Relaxed structures from a DFT study of an O vacancy near the interface of amorphous HfO2 on amorphous In3GaZn2O8

They can include metastable forms and reference structures, such as a clean host or a free molecule. Learned potentials proposed many of the starting structures, and made any amorphous part.

A reaction's end (Ga10H2Hf40In30O159Zn20, charge +2), relaxed in r2SCAN:
261
Lattice="11 0 0 0 11 0 0 0 26.6804" pbc="T T T"
O 4.322 5.74 0.336
In 1.714 9.253 0.267
O 5.069 10.995 0.509
Ga 0.827 4.079 0.746
O 3.461 8.257 0.733
O 10.497 5.387 0.902
In 9.62 1.826 0.955
Zn 5.062 1.863 1.076
O 0.392 7.783 1.128
O 6.99 5.289 1.427
Zn 6.893 7.379 1.425
O 7.411 9.649 1.481
O 8.842 7.33 1.579
In 9.606 9.377 1.794
O 0.563 2.608 1.905
O 0.691 10.213 1.904
In 1.869 0.957 1.99
O 1.929 5.039 1.993
In 4.858 9.497 1.963
In 3.651 6.497 2.128
Zn 7.213 0.407 2.286
In 8.87 5.254 2.334
O 3.562 2.161 2.404
Zn 5.908 4.103 2.45
Ga 0.724 6.449 2.403
O 9.226 0.396 2.472
O 6.407 2.258 2.515
O 9.132 3.192 2.769
O 5.383 7.599 2.765
O 3.127 10.413 2.926
Zn 3.017 3.788 3.298
O 2.103 7.327 3.304
O 4.593 5.006 3.478
O 5.786 10.694 3.545
O 10.504 5.894 3.664
In 1.54 9.244 3.69
Zn 4.259 0.866 3.801
O 10.264 9.077 3.891
Zn 7.735 2.431 3.961
In 10.982 3.405 3.976
O 0.693 1.286 4.235
O 7.891 5.609 4.245
In 9.956 0.126 4.49
In 5.785 6.56 4.658
In 9.246 7.362 4.672
O 1.854 3.906 4.811
O 8.012 0.679 4.933
O 7.292 8.077 4.894
In 6.654 9.93 5.318
O 3.516 1.374 5.458
O 7.058 3.09 5.682
O 9.794 3.651 5.659
O 3.853 6.897 5.659
O 1.878 9.309 5.743
Ga 8.095 4.647 5.865
In 1.552 1.21 6.185
In 2.626 5.254 6.2
O 4.761 9.717 6.328
O 6.325 5.499 6.378
O 10.681 0.056 6.493
Ga 3.381 8.463 6.489
O 9.921 7.925 6.557
Ga 4.271 0.429 6.851
In 7.652 1.419 6.928
Zn 5.503 3.584 6.858
Zn 0.332 9.182 6.921
O 7.48 10.347 7.213
O 5.589 1.558 7.417
O 3.83 4.221 7.502
O 8.823 5.316 7.475
O 1.032 5.528 7.466
In 10.589 3.979 7.66
O 2.761 0.34 7.882
O 0.859 2.256 7.913
Ga 9.181 7.054 7.952
O 9.07 2.301 8.11
Zn 6.418 6.048 8.178
O 2.905 8.087 8.239
In 10.355 0.58 8.533
O 6.351 4.065 8.818
O 7.569 7.563 8.778
O 0.544 9.763 8.811
Zn 1.539 6.721 8.93
In 7.066 9.706 9.115
Zn 2.189 1.909 9.294
O 10.459 7.013 9.308
Zn 5.432 1.286 9.394
In 4.335 4.461 9.543
In 2.676 9.801 9.454
O 9.119 9.976 9.732
O 4.968 10.344 9.658
O 7.291 1.087 9.751
In 8.023 3.313 9.76
O 10.065 4.204 9.799
O 4.018 2.433 9.874
O 5.32 6.433 9.852
O 2.695 5.671 10.225
Ga 10.605 8.788 10.195
O 10.482 1.164 10.511
O 2.368 0.421 10.731
O 1.46 8.066 10.653
Ga 9.828 5.852 10.77
In 7.063 7.074 10.961
In 3.832 7.212 11.106
In 8.606 0.493 11.249
O 1.688 2.958 11.182
O 8.022 5.221 11.171
O 9.179 7.592 11.346
O 6.713 9.139 11.26
In 10.637 3 11.572
Ga 5.18 10.155 11.592
Zn 0.819 0.374 11.837
O 8.522 2.624 11.771
O 3.626 9.127 11.79
In 3.551 1.952 11.893
O 4.095 4.111 12.056
In 2.063 4.807 12.077
O 10.901 9.644 12.059
O 10.906 5.201 12.176
O 5.461 0.958 12.259
O 5.58 6.783 12.614
In 1.51 8.358 12.743
H 8.348 10.627 12.781
Zn 8.047 4.16 12.882
In 9.341 8.673 13.069
O 10.865 1.484 13.158
Ga 5.051 5.108 13.233
O 2.708 6.584 13.163
O 2.642 1.009 13.554
O 6.367 3.92 13.746
O 10.865 7.443 13.836
O 5.292 10.027 13.774
O 1.295 3.923 13.959
Zn 5.958 8.173 13.964
Hf 6.163 0.751 14.241
Zn 3.384 10.377 14.348
O 9.19 4.602 14.374
Hf 0.01 5.537 14.38
O 7.866 8.26 14.385
Hf 1.259 2.044 14.685
O 2.287 8.766 14.675
Zn 9.911 0.75 14.751
O 4.383 5.305 14.989
O 8.132 0.128 15.096
O 4.926 1.99 15.101
H 8.098 10.143 15.075
Hf 3.163 7.003 15.349
O 0.551 10.942 15.393
O 10.432 2.435 15.64
Zn 8.327 6.818 15.598
O 4.931 8.02 15.627
Hf 5.783 3.927 15.747
O 1.511 5.91 15.837
O 7.469 2.565 16.084
O 9.989 5.952 16.231
O 5.947 10.941 16.227
O 2.449 2.395 16.282
O 7.04 5.387 16.302
O 3.153 10.72 16.3
Hf 9.184 3.856 16.388
Hf 1.397 9.725 16.707
Hf 4.298 1.226 16.965
O 7.58 7.927 17.085
Hf 5.759 8.978 17.212
Hf 7.713 0.885 17.341
O 2.508 7.858 17.269
O 4.781 3.378 17.366
O 10.776 8.299 17.362
O 0.056 4.105 17.566
O 9.413 10.681 17.588
Hf 0.625 6.427 17.658
Hf 1.916 3.326 17.944
O 9.129 2.069 18.231
O 8.536 4.597 18.169
Hf 7.053 6.041 18.33
Hf 9.017 8.803 18.34
O 5.975 1.303 18.404
O 5.265 7.432 18.395
O 4.465 9.971 18.511
O 7.192 10.025 18.525
O 1.261 10.686 18.467
O 3.329 1.944 18.719
O 2.139 5.188 18.702
O 0.817 2.13 19.111
Hf 10.43 0.559 19.225
Hf 9.977 3.677 19.431
O 5.922 4.9 19.356
Hf 3.572 8.172 19.402
Hf 5.234 3.061 19.497
O 10.632 5.878 19.471
O 8.31 7.179 19.48
O 1.456 7.732 19.719
O 9.975 9.512 19.97
Hf 2.465 0.696 20.123
Hf 5.872 10.72 20.076
O 6.801 2.516 20.553
Hf 1.483 5.787 20.645
O 3.584 6.589 20.643
O 4.488 1.051 20.748
O 9.776 1.941 20.68
O 8.656 4.52 20.701
O 2.681 9.727 20.735
O 5.038 9.045 20.9
O 0.588 0.193 20.993
O 0.43 4 21.015
O 4.228 3.715 21.148
Hf 9.262 6.348 21.151
Hf 0.672 9.081 21.201
O 7.317 10.672 21.393
O 2.251 1.937 21.73
O 0.073 6.989 21.857
Hf 0.254 2.146 22.099
Hf 7.484 3.528 22.058
O 8.014 7.619 22.094
Hf 4.361 5.514 22.23
O 6.373 5.225 22.399
O 2.221 5.644 22.529
Hf 3.874 9.143 22.615
Hf 4.126 2.167 22.669
Hf 8.185 9.533 22.681
O 1.932 8.571 22.815
O 10.201 9.402 22.786
O 4.173 0.041 23.119
O 8.822 5.339 23.065
O 6.172 2.375 23.267
O 8.918 2.6 23.274
O 4.766 7.378 23.272
O 4.012 4.069 23.631
O 0.574 0.68 23.718
O 0.434 3.263 23.81
Hf 7.237 6.595 23.819
Hf 1.337 6.872 23.844
O 7.246 8.65 24.269
O 8.605 10.916 24.256
O 3.201 1.844 24.562
Hf 9.722 4.204 24.553
Hf 7.516 1.696 24.685
Hf 10.495 10.246 24.699
O 6.122 0.189 24.918
O 10.912 5.911 24.895
O 3.721 9.202 24.862
O 5.738 5.803 25.009
O 2.785 6.305 25.054
O 0.573 8.501 25.241
Hf 4.114 0.124 25.268
Hf 1.163 1.893 25.268
O 8.023 3.516 25.466
O 8.396 6.263 25.483
Hf 3.848 4.312 25.608
Hf 4.467 7.384 25.613
Hf 7.263 9.894 26.091
O 10.837 0.558 26.201
O 10.582 3.116 26.191
O 9.272 9.145 26.215
O 2.153 3.508 26.28
Zn 6.745 4.679 26.305
O 5.283 3.143 26.354
Hf 10.016 7.113 26.358
O 2.376 0.315 26.509
O 7.919 0.967 26.641
O 6.029 8.287 26.567

A reaction's end (Ga10H2Hf40In30O159Zn20, charge +2), relaxed in r2SCAN:
261
Lattice="11 0 0 0 11 0 0 0 26.6804" pbc="T T T"
O 4.33 5.736 0.337
In 1.714 9.249 0.262
O 5.073 10.993 0.508
Ga 0.826 4.078 0.736
O 3.461 8.255 0.731
In 9.617 1.828 0.944
O 10.491 5.382 0.896
Zn 5.058 1.863 1.075
O 0.394 7.776 1.127
O 6.986 5.287 1.423
Zn 6.892 7.375 1.429
O 7.404 9.647 1.484
O 8.841 7.329 1.601
In 9.602 9.379 1.783
O 0.566 2.61 1.903
O 0.685 10.208 1.894
In 1.864 0.951 1.988
O 1.929 5.043 1.977
In 4.856 9.496 1.96
In 3.644 6.5 2.12
Zn 7.201 0.409 2.278
In 8.866 5.235 2.321
O 3.56 2.149 2.405
Ga 0.718 6.441 2.403
O 9.218 0.396 2.458
O 6.403 2.263 2.508
Zn 5.903 4.11 2.454
O 9.127 3.178 2.759
O 5.375 7.598 2.767
O 3.12 10.406 2.922
Zn 3.011 3.786 3.268
O 2.095 7.318 3.311
O 4.582 5.009 3.481
O 5.771 10.695 3.546
O 10.494 5.877 3.655
In 1.532 9.239 3.678
Zn 4.237 0.857 3.816
O 10.257 9.077 3.884
Zn 7.725 2.425 3.955
In 10.983 3.385 3.966
O 0.698 1.264 4.224
O 7.87 5.595 4.23
In 9.937 0.133 4.466
In 9.216 7.356 4.617
In 5.76 6.561 4.665
O 1.854 3.902 4.782
O 7.991 0.671 4.923
O 7.27 8.07 4.892
In 6.63 9.924 5.314
O 3.502 1.339 5.485
O 9.772 3.616 5.634
O 7.033 3.078 5.678
O 3.831 6.906 5.683
O 1.863 9.334 5.737
Ga 8.073 4.628 5.843
In 1.536 1.13 6.187
In 2.632 5.23 6.171
O 6.312 5.496 6.379
O 4.749 9.695 6.36
O 10.629 0.058 6.47
O 9.898 7.87 6.513
Ga 3.345 8.467 6.517
Zn 0.267 9.172 6.844
Ga 4.26 0.407 6.89
In 7.644 1.408 6.92
Zn 5.492 3.575 6.88
O 7.476 10.334 7.203
O 5.581 1.551 7.419
O 1.02 5.477 7.419
O 3.824 4.24 7.522
O 8.796 5.252 7.465
In 10.578 3.938 7.628
O 2.739 0.305 7.906
O 0.843 2.218 7.909
Ga 9.156 6.99 7.896
O 9.067 2.285 8.107
Zn 6.407 6.041 8.184
O 2.839 8.083 8.267
In 10.339 0.572 8.537
O 0.475 9.737 8.715
O 6.339 4.054 8.828
O 7.594 7.543 8.784
Zn 1.523 6.683 8.852
In 7.025 9.69 9.092
O 10.46 6.941 9.237
Zn 2.187 1.898 9.282
Zn 5.429 1.295 9.404
In 2.587 9.781 9.508
In 4.319 4.473 9.565
O 4.96 10.359 9.629
O 7.289 1.099 9.733
In 8.022 3.323 9.743
O 9.085 9.984 9.739
O 10.061 4.207 9.78
O 4.005 2.436 9.864
O 5.353 6.41 9.854
Ga 10.479 8.717 10.033
O 2.661 5.776 10.235
O 10.463 1.099 10.551
O 2.309 0.442 10.741
Ga 9.863 5.867 10.78
O 1.18 8.3 10.75
In 7.108 7.092 11.001
O 1.701 2.991 11.157
O 8.078 5.277 11.212
In 3.918 7.19 11.154
O 6.68 9.121 11.214
In 8.541 0.506 11.264
O 9.297 7.691 11.326
In 10.643 3 11.508
O 3.555 9.123 11.647
Ga 5.145 10.139 11.565
O 8.515 2.647 11.744
Zn 0.79 0.355 11.892
In 3.543 1.939 11.885
O 4.102 4.127 12.017
In 2.064 4.835 12.063
O 5.438 0.923 12.243
O 10.913 5.176 12.182
O 5.542 6.758 12.584
In 1.467 8.343 12.794
H 8.295 10.605 12.78
Zn 8.077 4.162 12.908
O 0.007 9.885 12.874
O 10.886 1.637 13.174
Ga 5.059 5.081 13.237
O 2.719 6.617 13.156
In 9.351 8.682 13.161
O 2.636 1.001 13.571
O 5.245 9.923 13.703
O 6.4 3.967 13.782
O 10.85 7.362 13.86
O 1.402 3.982 13.967
Zn 5.941 8.111 13.989
O 7.817 7.817 14.115
Hf 6.189 0.625 14.253
O 9.22 4.527 14.42
Hf 0.012 5.503 14.417
H 0.428 10.369 14.428
Zn 3.393 10.361 14.366
Zn 9.765 0.994 14.64
Hf 1.301 2.141 14.665
O 2.282 8.76 14.724
O 4.363 5.293 14.971
O 8.045 0.465 15.084
O 5.03 1.972 15.131
Hf 3.176 6.977 15.344
O 0.439 10.831 15.309
Zn 8.306 6.727 15.588
O 10.55 2.458 15.701
O 4.926 7.995 15.653
Hf 5.801 3.927 15.788
O 1.528 5.91 15.87
O 5.907 10.858 16.209
O 2.467 2.394 16.286
O 7.475 2.747 16.28
O 10.001 5.928 16.26
O 3.104 10.747 16.294
O 6.963 5.45 16.366
Hf 9.238 3.844 16.463
Hf 1.45 9.632 16.779
Hf 4.314 1.216 16.953
O 7.628 7.949 17.038
Hf 7.76 0.881 17.225
Hf 5.803 8.96 17.21
O 2.534 7.889 17.296
O 4.701 3.41 17.376
O 10.81 8.281 17.369
O 0.118 4.126 17.621
O 9.457 10.697 17.567
Hf 0.624 6.39 17.687
Hf 1.991 3.331 17.963
O 9.201 2.085 18.189
O 8.592 4.648 18.206
O 5.991 1.305 18.342
Hf 9.036 8.821 18.318
Hf 7.067 6.052 18.357
O 5.309 7.43 18.429
O 4.489 9.964 18.504
O 7.226 10.038 18.499
O 1.288 10.663 18.466
O 3.359 1.913 18.721
O 2.174 5.206 18.723
O 0.872 2.117 19.116
Hf 10.45 0.574 19.21
O 5.965 4.87 19.366
Hf 3.619 8.18 19.429
Hf 5.257 3.039 19.482
Hf 10.01 3.682 19.453
O 10.657 5.885 19.506
O 8.342 7.211 19.481
O 1.487 7.738 19.742
O 10.005 9.526 19.952
Hf 5.908 10.739 20.044
Hf 2.487 0.694 20.131
O 6.83 2.479 20.536
O 4.516 1.052 20.745
O 9.796 1.942 20.675
O 8.686 4.522 20.725
Hf 1.51 5.796 20.661
O 3.616 6.592 20.664
O 2.703 9.73 20.746
O 5.064 9.062 20.896
O 0.608 0.196 20.993
O 0.468 3.992 21.02
O 4.263 3.707 21.146
Hf 9.275 6.361 21.159
Hf 0.686 9.089 21.201
O 7.337 10.67 21.379
O 2.274 1.935 21.735
O 0.088 6.992 21.875
Hf 7.49 3.512 22.039
Hf 0.277 2.141 22.095
O 8.012 7.622 22.095
Hf 4.384 5.506 22.239
O 6.394 5.217 22.398
O 2.241 5.646 22.542
Hf 3.893 9.143 22.614
Hf 4.144 2.162 22.668
Hf 8.189 9.536 22.678
O 1.948 8.574 22.819
O 10.205 9.404 22.781
O 4.185 0.04 23.12
O 8.839 5.36 23.08
O 6.184 2.37 23.262
O 8.92 2.604 23.267
O 4.792 7.378 23.275
O 4.022 4.06 23.632
O 0.586 0.674 23.716
O 0.442 3.256 23.808
Hf 7.243 6.597 23.819
Hf 1.343 6.877 23.846
O 7.253 8.655 24.272
O 8.611 10.921 24.252
Hf 9.73 4.202 24.544
O 3.209 1.839 24.562
Hf 7.522 1.696 24.684
Hf 10.498 10.247 24.695
O 6.127 0.189 24.916
O 10.918 5.911 24.9
O 3.732 9.199 24.86
O 5.741 5.794 25.005
O 2.792 6.305 25.058
O 0.574 8.501 25.239
Hf 4.12 0.121 25.268
Hf 1.172 1.889 25.267
O 8.038 3.512 25.472
O 8.39 6.271 25.497
Hf 3.855 4.309 25.608
Hf 4.474 7.38 25.609
Hf 7.262 9.891 26.09
O 10.839 0.558 26.197
O 10.592 3.113 26.187
O 9.274 9.145 26.219
O 5.289 3.137 26.349
O 2.161 3.503 26.281
Zn 6.751 4.675 26.3
Hf 10.017 7.108 26.358
O 2.378 0.31 26.507
O 7.919 0.963 26.639
O 6.032 8.282 26.568

A reaction's end (Ga10H2Hf40In30O159Zn20, charge +2), relaxed in r2SCAN:
261
Lattice="11 0 0 0 11 0 0 0 26.6804" pbc="T T T"
O 4.321 5.746 0.334
In 1.709 9.257 0.26
O 5.062 0.006 0.511
Ga 0.82 4.084 0.737
O 3.454 8.26 0.731
In 9.614 1.832 0.949
O 10.491 5.392 0.902
Zn 5.053 1.875 1.068
O 0.389 7.786 1.123
O 6.985 5.293 1.424
Zn 6.891 7.385 1.421
O 7.408 9.65 1.475
O 8.839 7.333 1.591
In 9.599 9.382 1.789
O 0.554 2.615 1.899
O 0.682 10.215 1.899
In 1.859 0.958 1.983
O 1.923 5.039 1.99
In 4.854 9.497 1.953
In 3.645 6.501 2.122
Zn 7.202 0.42 2.251
In 8.864 5.249 2.329
O 3.549 2.165 2.392
Zn 5.904 4.108 2.444
Ga 0.717 6.45 2.395
O 9.213 0.401 2.47
O 6.384 2.259 2.535
O 9.114 3.187 2.77
O 5.377 7.601 2.763
O 3.122 10.414 2.918
Zn 3.009 3.793 3.284
O 2.096 7.324 3.302
O 4.587 5.007 3.474
O 5.788 10.696 3.534
O 10.503 5.886 3.658
In 1.537 9.244 3.682
Zn 4.267 0.875 3.771
O 10.261 9.079 3.889
Zn 7.722 2.417 3.977
In 10.975 3.409 3.958
O 0.679 1.287 4.215
O 7.888 5.603 4.244
In 9.944 0.128 4.48
In 5.782 6.561 4.65
In 9.238 7.361 4.649
O 1.853 3.878 4.811
O 7.289 8.079 4.881
O 8.012 0.68 4.964
In 6.654 9.934 5.301
O 3.505 1.338 5.435
O 9.802 3.669 5.646
O 7.066 3.081 5.709
O 3.848 6.879 5.66
O 1.871 9.284 5.739
Ga 8.093 4.641 5.865
In 1.558 1.212 6.149
In 2.625 5.237 6.188
O 4.762 9.679 6.324
O 6.327 5.508 6.37
O 10.707 0.037 6.469
O 9.912 7.892 6.548
Ga 3.368 8.441 6.487
Ga 4.246 0.385 6.825
Zn 5.496 3.577 6.845
Zn 0.322 9.154 6.911
In 7.636 1.401 6.982
O 7.473 10.318 7.208
O 5.553 1.536 7.368
O 3.827 4.212 7.499
O 8.806 5.268 7.506
O 1.033 5.515 7.455
In 10.604 3.964 7.638
O 2.756 0.301 7.89
O 0.892 2.25 7.892
Ga 9.191 7.009 7.941
O 9.121 2.29 8.091
Zn 6.39 6.055 8.17
O 2.883 8.072 8.241
In 10.436 0.598 8.489
O 6.329 4.079 8.793
O 7.587 7.527 8.793
O 0.495 9.735 8.812
Zn 1.532 6.708 8.925
In 7.026 9.608 9.068
Zn 5.364 1.235 9.334
Zn 2.185 1.89 9.307
O 10.464 6.975 9.292
In 4.332 4.447 9.541
In 2.654 9.761 9.478
O 7.241 1.229 9.584
In 8.03 3.392 9.708
O 9.064 9.967 9.741
O 5.018 10.297 9.659
O 10.088 4.17 9.799
O 4.009 2.414 9.87
O 5.351 6.439 9.856
O 2.694 5.67 10.221
Ga 10.559 8.758 10.216
O 10.508 1.126 10.495
O 2.345 0.391 10.739
O 1.38 8.083 10.668
Ga 9.856 5.809 10.764
In 8.537 0.579 11
In 7.09 7.071 11.008
In 3.871 7.154 11.145
O 1.698 2.93 11.171
O 8.04 5.197 11.183
O 9.227 7.559 11.328
O 6.816 9.193 11.309
In 10.647 2.956 11.592
Ga 5.21 10.119 11.618
O 8.505 2.579 11.736
O 3.624 9.105 11.691
Zn 0.805 0.326 11.868
In 3.577 1.921 11.891
O 4.117 4.089 12.036
In 2.074 4.776 12.073
O 5.519 0.927 12.241
O 10.903 5.134 12.187
O 10.822 9.615 12.167
O 5.568 6.756 12.59
In 1.544 8.343 12.731
H 9.21 10.729 12.798
Zn 8.037 4.103 12.905
H 8.469 10.761 13.023
O 2.751 6.567 13.121
O 10.855 1.455 13.171
Ga 5.049 5.081 13.246
In 9.43 8.406 13.178
O 2.687 0.966 13.547
O 5.284 9.95 13.725
O 6.37 3.934 13.801
O 1.347 3.859 13.939
O 0.006 7.31 13.862
Zn 5.94 8.117 13.995
O 7.827 7.87 14.205
Hf 6.147 0.7 14.285
O 9.182 4.544 14.397
Hf 0.038 5.404 14.416
Zn 3.412 10.332 14.364
Hf 1.274 1.968 14.689
O 2.29 8.747 14.656
Zn 9.858 0.78 14.883
O 8.021 0.474 14.991
O 4.357 5.307 14.978
O 4.958 2.001 15.172
Hf 3.153 6.986 15.361
O 0.536 10.941 15.387
Zn 8.298 6.705 15.636
O 4.914 8.005 15.649
O 10.503 2.484 15.66
Hf 5.748 3.939 15.813
O 1.541 5.835 15.863
O 10.008 5.915 16.233
O 5.909 10.894 16.231
O 2.439 2.348 16.291
O 7.428 2.732 16.27
O 3.139 10.694 16.293
Hf 9.201 3.834 16.448
O 6.934 5.449 16.379
Hf 1.38 9.712 16.717
Hf 4.269 1.204 16.979
O 7.597 7.95 17.055
Hf 7.708 0.892 17.235
Hf 5.777 8.973 17.213
O 2.489 7.85 17.254
O 10.778 8.292 17.343
O 4.646 3.442 17.4
O 9.418 10.708 17.528
O 0.094 4.124 17.61
Hf 0.631 6.412 17.662
Hf 1.968 3.343 17.941
O 9.172 2.094 18.175
O 8.57 4.659 18.195
Hf 9.018 8.83 18.309
O 5.964 1.326 18.358
Hf 7.046 6.061 18.369
O 5.278 7.446 18.426
O 4.468 9.984 18.509
O 7.203 10.053 18.508
O 1.259 10.688 18.458
O 3.329 1.924 18.731
O 2.154 5.21 18.725
O 0.848 2.142 19.115
Hf 10.431 0.59 19.19
Hf 9.996 3.698 19.439
O 5.94 4.887 19.382
Hf 3.586 8.196 19.42
Hf 5.223 3.057 19.492
O 10.645 5.899 19.488
O 8.327 7.224 19.482
O 1.466 7.754 19.728
O 9.984 9.548 19.935
Hf 2.456 0.709 20.136
Hf 5.884 10.753 20.055
O 6.8 2.494 20.542
Hf 1.49 5.807 20.649
O 9.772 1.957 20.659
O 8.662 4.536 20.712
O 3.594 6.614 20.661
O 2.678 9.745 20.742
O 4.49 1.066 20.751
O 5.038 9.075 20.896
O 0.578 0.213 20.986
O 0.434 4.011 21.026
O 4.228 3.721 21.149
Hf 9.264 6.369 21.15
Hf 0.665 9.102 21.192
O 7.312 10.681 21.391
O 2.247 1.947 21.743
O 0.072 7.008 21.865
Hf 7.478 3.524 22.036
Hf 0.246 2.155 22.09
O 8.003 7.629 22.095
Hf 4.364 5.522 22.233
O 6.376 5.226 22.398
O 2.224 5.656 22.535
Hf 3.872 9.154 22.612
Hf 4.124 2.175 22.669
Hf 8.172 9.543 22.68
O 1.927 8.587 22.814
O 10.188 9.418 22.776
O 4.167 0.05 23.122
O 8.827 5.362 23.073
O 6.17 2.381 23.265
O 8.912 2.608 23.262
O 4.769 7.389 23.273
O 4.01 4.076 23.632
O 0.569 0.685 23.714
O 0.429 3.267 23.808
Hf 7.235 6.6 23.815
Hf 1.332 6.886 23.84
O 7.24 8.657 24.273
O 8.596 10.925 24.26
Hf 9.72 4.211 24.543
O 3.198 1.852 24.566
Hf 7.509 1.706 24.681
Hf 10.489 10.254 24.691
O 6.116 0.198 24.919
O 10.908 5.92 24.895
O 3.715 9.21 24.862
O 5.733 5.809 25.005
O 2.78 6.315 25.055
O 0.566 8.51 25.236
Hf 4.108 0.131 25.268
Hf 1.157 1.9 25.262
O 8.024 3.521 25.464
O 8.385 6.272 25.493
Hf 3.844 4.319 25.607
Hf 4.462 7.39 25.606
Hf 7.258 9.897 26.084
O 10.828 0.566 26.196
O 10.579 3.123 26.187
O 9.268 9.15 26.215
O 2.15 3.514 26.278
Zn 6.747 4.69 26.297
O 5.285 3.153 26.351
Hf 10.011 7.117 26.355
O 2.368 0.318 26.506
O 7.906 0.976 26.648
O 6.018 8.297 26.57
